Relaxed surfaces of CdMg4Cu20Zn15 (R-3m)

Miller indices refer to the conventional cell with roughly a = 8.4 Å, c = 25.7 Å. A slab's termination, or an adsorbate's site, needn't be the most stable one. Unless it was free, the lattice is the bulk crystal's, which may come from another functional.

A (01-15) slab (3 Cd, 60 Cu, 12 Mg and 45 Zn atoms), relaxed in r2SCAN with the first 40 atoms held:
120
Lattice="8.3819 0 0 4.191 14.8264 0 0 0 24.9132" pbc="T T F"
Zn 2.086 0.042 11.428
Zn 6.296 0.042 11.428
Cu 4.191 1.545 11.448
Cu 8.382 1.519 11.406
Zn 2.09 3.014 11.424
Zn 6.292 3.014 11.424
Cu 4.191 4.488 11.417
Cu 8.382 4.488 11.417
Zn 2.09 5.962 11.41
Zn 6.292 5.962 11.41
Cu 4.191 7.432 11.386
Cu 8.382 7.457 11.428
Zn 6.296 8.935 11.405
Zn 10.468 8.935 11.405
Cu 4.191 10.434 11.391
Cu 8.382 10.427 11.428
Zn 6.286 11.901 11.417
Zn 10.477 11.901 11.417
Cu 4.191 13.376 11.406
Cu 8.382 13.369 11.443
Zn 4.191 0.045 13.527
Mg 8.382 0.038 13.507
Cu 2.095 1.526 13.515
Cu 6.286 1.526 13.515
Mg 4.191 3.015 13.523
Zn 8.382 3.008 13.503
Cu 2.092 4.5 13.523
Cu 6.29 4.5 13.523
Zn 4.191 5.96 13.513
Mg 8.382 5.968 13.506
Cu 6.31 7.439 13.513
Cu 10.454 7.439 13.513
Cd 4.191 8.94 13.515
Zn 8.382 8.94 13.515
Cu 6.31 10.441 13.517
Cu 10.454 10.441 13.517
Zn 4.191 11.92 13.517
Mg 8.382 11.912 13.524
Cu 6.29 13.38 13.507
Cu 10.474 13.38 13.507
Zn 2.147 0.046 7.206
Zn 6.235 0.045 7.206
Cu 8.382 1.374 7.242
Cu 4.191 1.727 7.223
Zn 2.021 3.01 7.209
Zn 6.361 3.011 7.209
Cu 4.191 4.336 7.228
Cu 8.383 4.658 7.241
Zn 2.161 5.978 7.222
Zn 6.221 5.977 7.222
Cu 8.382 7.307 7.248
Cu 4.192 7.598 7.229
Zn 6.353 8.928 7.227
Zn 10.411 8.926 7.228
Cu 4.191 10.249 7.227
Cu 8.383 10.565 7.244
Zn 6.213 11.89 7.21
Zn 10.552 11.892 7.209
Cu 8.382 13.18 7.233
Cu 4.192 13.534 7.24
Cd 4.191 0.046 9.242
Mg 8.382 3.015 9.235
Mg 4.191 5.966 9.231
Mg 8.382 8.933 9.248
Mg 4.191 11.893 9.226
Zn 8.382 0.039 9.368
Cu 2.075 1.547 9.373
Cu 6.307 1.546 9.374
Zn 4.191 3.023 9.376
Cu 2.095 4.482 9.36
Cu 6.287 4.482 9.359
Zn 8.382 5.972 9.378
Cu 6.284 7.449 9.374
Cu 10.48 7.448 9.374
Zn 4.191 8.934 9.359
Cu 6.285 10.423 9.365
Cu 10.478 10.423 9.365
Zn 8.381 11.884 9.382
Cu 6.268 13.365 9.364
Cu 10.496 13.365 9.363
Zn 2.041 0.046 15.524
Zn 6.341 0.046 15.524
Zn 2.163 3.005 15.518
Zn 6.22 3.006 15.518
Zn 2.034 5.965 15.535
Zn 6.349 5.964 15.536
Zn 6.238 8.941 15.532
Zn 10.526 8.94 15.532
Zn 6.347 11.916 15.525
Zn 10.417 11.917 15.525
Cu 4.192 1.404 15.729
Cu 8.382 1.631 15.669
Cu 8.383 4.369 15.682
Cu 4.19 4.617 15.727
Cu 4.192 7.312 15.727
Cu 8.381 7.574 15.702
Cu 8.383 10.303 15.707
Cu 4.19 10.575 15.737
Cu 4.192 13.273 15.716
Cu 8.381 13.515 15.724
Cu 2.095 1.524 17.499
Cu 6.287 1.524 17.499
Cu 2.093 4.483 17.504
Cu 6.29 4.482 17.505
Cu 6.286 7.456 17.489
Cu 10.479 7.455 17.49
Cu 6.287 10.433 17.487
Cu 10.477 10.434 17.485
Cu 6.288 13.392 17.494
Cu 10.476 13.392 17.495
Zn 8.382 0.041 17.715
Zn 4.191 3.008 17.707
Zn 8.382 5.981 17.71
Zn 4.191 8.94 17.7
Zn 8.382 11.907 17.713
Mg 4.191 0.044 18.145
Mg 4.191 5.975 18.143
Mg 8.382 8.944 18.142
Cd 8.382 2.998 18.154
Mg 4.191 11.91 18.151

A (11-20) slab (3 Cd, 60 Cu, 12 Mg and 45 Zn atoms), relaxed in r2SCAN with the first 40 atoms held:
120
Lattice="9.8425 0 0 2.7043 12.6419 0 0 0 24.881" pbc="T T F"
Zn 0 0 11.381
Cu 4.921 0 11.381
Cu 2.231 1.256 11.381
Mg 7.15 1.259 11.381
Zn 4.472 2.518 11.381
Cu 9.387 2.522 11.381
Mg 1.787 3.788 11.381
Cu 6.719 3.763 11.381
Cu 4.002 5.038 11.381
Zn 8.97 5.052 11.381
Cu 1.352 6.321 11.381
Cd 6.273 6.321 11.381
Zn 3.577 7.59 11.381
Cu 8.545 7.604 11.381
Cu 5.828 8.879 11.381
Mg 10.76 8.854 11.381
Cu 3.16 10.12 11.381
Zn 8.075 10.124 11.381
Mg 5.396 11.383 11.381
Cu 10.316 11.386 11.381
Zn 3.591 0.635 13.471
Cu 8.484 0.638 13.453
Zn 0.904 1.906 13.467
Cu 5.83 1.9 13.473
Cu 3.137 3.16 13.476
Zn 8.058 3.16 13.476
Zn 5.369 4.415 13.486
Cu 10.286 4.421 13.48
Zn 2.683 5.686 13.482
Cu 7.632 5.683 13.5
Cu 4.915 6.959 13.5
Zn 9.864 6.956 13.482
Cu 2.26 8.221 13.48
Zn 7.177 8.227 13.486
Zn 4.489 9.481 13.476
Cu 9.41 9.481 13.476
Cu 6.717 10.742 13.473
Zn 11.643 10.736 13.467
Cu 4.063 12.004 13.453
Zn 8.956 12.007 13.471
Cd 0 0 6.752
Mg 4.479 2.531 6.772
Mg 8.955 5.053 6.758
Mg 3.592 7.589 6.758
Mg 8.068 10.111 6.772
Zn 7.156 1.265 7.194
Zn 1.803 3.803 7.2
Zn 6.273 6.321 7.197
Zn 10.743 8.838 7.2
Zn 5.391 11.377 7.194
Cu 4.921 0 7.412
Cu 2.233 1.27 7.4
Cu 9.41 2.525 7.39
Cu 6.722 3.79 7.412
Cu 4.034 5.065 7.408
Cu 1.352 6.321 7.398
Cu 8.513 7.577 7.408
Cu 5.825 8.851 7.412
Cu 3.137 10.117 7.39
Cu 10.314 11.372 7.4
Cu 8.605 0.579 9.219
Cu 5.715 1.948 9.194
Cu 3.247 3.109 9.189
Cu 10.177 4.479 9.175
Cu 7.742 5.625 9.167
Cu 4.804 7.017 9.167
Cu 2.37 8.163 9.175
Cu 9.299 9.533 9.189
Cu 6.832 10.694 9.194
Cu 3.942 12.063 9.219
Zn 3.552 0.586 9.37
Zn 0.924 1.961 9.381
Zn 8.044 3.099 9.365
Zn 5.393 4.466 9.368
Zn 2.659 5.637 9.371
Zn 9.888 7.005 9.371
Zn 7.154 8.176 9.368
Zn 4.503 9.543 9.365
Zn 11.623 10.681 9.381
Zn 8.994 12.056 9.37
Cu 4.921 0 15.524
Cu 2.268 1.278 15.52
Zn 7.145 1.271 15.513
Cu 9.396 2.557 15.526
Zn 1.802 3.8 15.513
Cu 6.726 3.797 15.526
Cu 4.041 5.059 15.52
Cu 1.352 6.321 15.534
Zn 6.273 6.321 15.522
Cu 8.506 7.583 15.52
Cu 5.821 8.845 15.526
Zn 10.745 8.841 15.513
Cu 3.151 10.085 15.526
Zn 5.402 11.371 15.513
Cu 10.278 11.364 15.52
Mg 4.487 2.531 15.647
Mg 8.059 10.111 15.647
Cd 0 0 15.653
Mg 8.959 5.064 15.655
Mg 3.588 7.578 15.655
Cu 3.006 3.222 17.641
Cu 10.442 4.359 17.641
Cu 7.469 5.757 17.649
Cu 5.078 6.885 17.649
Cu 2.105 8.283 17.641
Cu 9.54 9.42 17.641
Zn 3.617 0.693 17.673
Cu 8.319 0.721 17.667
Zn 0.884 1.849 17.682
Cu 5.962 1.836 17.655
Zn 8.088 3.232 17.675
Zn 5.345 4.365 17.665
Zn 2.725 5.746 17.663
Zn 9.821 6.896 17.663
Zn 7.202 8.277 17.665
Zn 4.459 9.41 17.675
Cu 6.585 10.806 17.655
Zn 11.663 10.793 17.682
Cu 4.227 11.921 17.667
Zn 8.93 11.949 17.673

A (10-14) slab (3 Cd, 60 Cu, 12 Mg and 45 Zn atoms), relaxed in r2SCAN:
120
Lattice="8.3819 0 0 0 12.9279 0 0 0 28.8171" pbc="T T F"
Mg 0.046 7.964 7.397
Zn 2.23 10.053 7.556
Cu 1.985 3.599 7.738
Cu 0.147 2.088 7.899
Zn 4.032 8.111 7.867
Cu 4.1 1.574 8.004
Mg 4.464 4.233 8.079
Cu 2.47 12.464 8.113
Zn 8.118 4.469 8.34
Zn 2.034 6.013 8.322
Zn 6.189 6.554 8.34
Cu 5.913 12.803 8.317
Cu 4.409 10.725 8.433
Cu 6.286 8.98 8.593
Cu 0.061 10.259 8.688
Zn 6.34 2.289 8.886
Cd 0.025 12.77 9.145
Zn 2.136 1.807 9.345
Cu 1.85 8.33 9.273
Cu 8.307 6.599 9.634
Cu 4.154 6.306 9.691
Zn 4.076 12.823 9.856
Cu 6.229 4.59 10.001
Cu 2.516 4.293 10.103
Zn 2.137 10.834 10.131
Zn 6.29 10.941 10.102
Mg 4.255 8.877 10.407
Cu 4.377 2.534 10.451
Cu 8.321 2.17 10.555
Zn 8.085 8.862 10.657
Cu 6.329 0.474 10.888
Zn 2.115 6.645 11.075
Zn 6.267 6.888 11.134
Cu 1.866 0.174 11.206
Mg 0.112 4.653 11.311
Cu 0.003 11.285 11.484
Zn 4.383 4.784 11.661
Cu 4.21 11.144 11.673
Zn 2.109 2.636 11.901
Cu 2.036 9.04 11.864
Zn 6.326 2.779 12.002
Cu 6.088 9.292 12.171
Mg 4.174 0.697 12.41
Cu 0.042 7.044 12.448
Cu 4.168 7.244 12.453
Zn 8.204 0.677 12.565
Cu 2.159 4.972 12.926
Cu 6.542 5.105 13.001
Zn 2.091 11.433 13.033
Zn 6.32 11.672 12.954
Cu 4.16 3.016 13.442
Cu 0.057 3.092 13.41
Mg 8.358 9.494 13.413
Zn 3.98 9.51 13.512
Cu 1.986 1.008 13.786
Zn 2.085 7.477 13.897
Zn 6.334 7.471 13.922
Cu 6.159 1.057 14.011
Zn 0.189 5.435 14.409
Cd 4.297 5.435 14.409
Cu 0.029 11.898 14.409
Cu 4.233 11.898 14.409
Cu 6.159 9.812 14.807
Zn 2.085 3.392 14.92
Zn 6.334 3.398 14.895
Cu 1.986 9.861 15.031
Zn 3.98 1.359 15.305
Mg 8.358 1.375 15.404
Cu 0.057 7.777 15.408
Cu 4.16 7.853 15.375
Cu 6.542 5.764 15.816
Zn 2.091 12.364 15.784
Cu 2.159 5.897 15.891
Zn 6.32 12.125 15.863
Zn 8.204 10.192 16.252
Cu 4.168 3.625 16.364
Cu 0.042 3.825 16.37
Mg 4.174 10.172 16.407
Cu 6.088 1.577 16.646
Zn 6.326 8.09 16.815
Zn 2.109 8.233 16.916
Cu 2.036 1.829 16.953
Cu 4.21 12.653 17.144
Zn 4.383 6.085 17.156
Cu 0.003 12.512 17.333
Mg 0.112 6.216 17.506
Cu 1.866 10.695 17.611
Zn 6.267 3.981 17.683
Zn 2.115 4.225 17.742
Cu 6.329 10.395 17.929
Zn 8.085 2.007 18.16
Cu 8.321 8.699 18.262
Mg 4.255 1.992 18.41
Cu 4.377 8.335 18.366
Zn 2.137 0.035 18.686
Cu 2.516 6.576 18.714
Zn 6.29 12.856 18.715
Cu 6.229 6.279 18.816
Zn 4.076 10.974 18.961
Cu 4.154 4.563 19.126
Cu 8.307 4.27 19.183
Cu 1.85 2.539 19.544
Zn 2.136 9.062 19.472
Cd 0.025 11.027 19.672
Zn 6.34 8.58 19.931
Cu 0.061 0.61 20.129
Cu 6.286 1.889 20.224
Cu 4.409 0.144 20.385
Zn 6.189 4.315 20.477
Zn 2.034 4.856 20.495
Zn 8.118 6.4 20.477
Cu 5.913 10.994 20.5
Mg 4.464 6.636 20.738
Cu 2.47 11.333 20.704
Cu 4.1 9.295 20.813
Cu 0.147 8.781 20.918
Zn 4.032 2.758 20.95
Cu 1.985 7.27 21.079
Zn 2.23 0.816 21.261
Mg 0.046 2.905 21.42

A (0001) slab (2 Cd, 40 Cu, 8 Mg and 30 Zn atoms), relaxed in r2SCAN with the first 44 atoms held:
80
Lattice="8.3819 0 0 -4.191 7.259 0 0 0 31.5475" pbc="T T F"
Zn 0 2.414 11.498
Mg 4.191 2.42 11.478
Zn -2.101 6.052 11.498
Zn 2.101 6.052 11.498
Cu 0 0 12.345
Cu 4.191 0 12.345
Cu -2.095 3.629 12.345
Cu 2.095 3.629 12.345
Zn 2.09 1.207 13.191
Zn 6.292 1.207 13.191
Mg 0 4.839 13.212
Zn 4.191 4.845 13.191
Cu 4.191 2.42 14.021
Cu 0 2.416 14.07
Cu -2.099 6.051 14.07
Cu 2.099 6.051 14.07
Mg 0 0 14.905
Zn -2.086 3.635 14.906
Zn 2.086 3.635 14.906
Zn 0 7.248 14.906
Cu 2.072 1.196 15.761
Cu 6.31 1.196 15.761
Cu 0 4.839 15.787
Cu 4.191 4.867 15.761
Zn 0 2.42 16.63
Cd 4.191 2.42 16.63
Zn -2.095 6.049 16.63
Zn 2.095 6.049 16.63
Cu 0 0 17.473
Cu -2.072 3.643 17.5
Cu 2.072 3.643 17.5
Cu 0 7.232 17.5
Zn 2.086 1.204 18.354
Zn 6.296 1.204 18.354
Mg 0 4.839 18.356
Zn 4.191 4.85 18.354
Cu 0 2.423 19.19
Cu 4.191 2.42 19.239
Cu -2.092 6.047 19.19
Cu 2.092 6.047 19.19
Mg 0 0 20.048
Zn -2.09 3.633 20.069
Zn 2.09 3.633 20.069
Zn 0 7.253 20.069
Cd 0.339 4.644 7.531
Cu 4.309 0.009 7.598
Cu 6.338 3.522 7.598
Zn 6.472 1.103 8.013
Zn 2.224 1.224 8.234
Zn 4.243 4.721 8.234
Cu -1.82 5.89 8.73
Cu 4.408 2.294 8.777
Cu 0 2.464 8.963
Cu 2.057 6.027 8.963
Mg -4.07 7.189 9.505
Zn 2.2 3.569 9.646
Zn -2.087 3.656 9.966
Zn -0.018 7.238 9.966
Cu 0.096 4.784 10.522
Cu 6.371 1.161 10.609
Cu 2.025 1.232 10.72
Cu 4.137 4.89 10.72
Cu 6.315 1.194 20.824
Cu 2.067 1.248 20.878
Cu 4.144 4.845 20.878
Cu 0.055 4.808 21.056
Zn -2.084 6.043 21.582
Mg 4.216 2.405 21.7
Zn -0.059 2.414 21.916
Zn 2.071 6.103 21.916
Cu 2.096 3.629 22.566
Cu -4.18 7.253 22.676
Cu -2.156 3.756 22.758
Cu -0.14 7.248 22.758
Zn 6.235 1.239 23.319
Zn 1.999 1.318 23.46
Zn 4.049 4.868 23.46
Mg 0.093 4.785 23.741
Cu -2.249 6.138 23.924
Cu 4.146 2.445 24.076
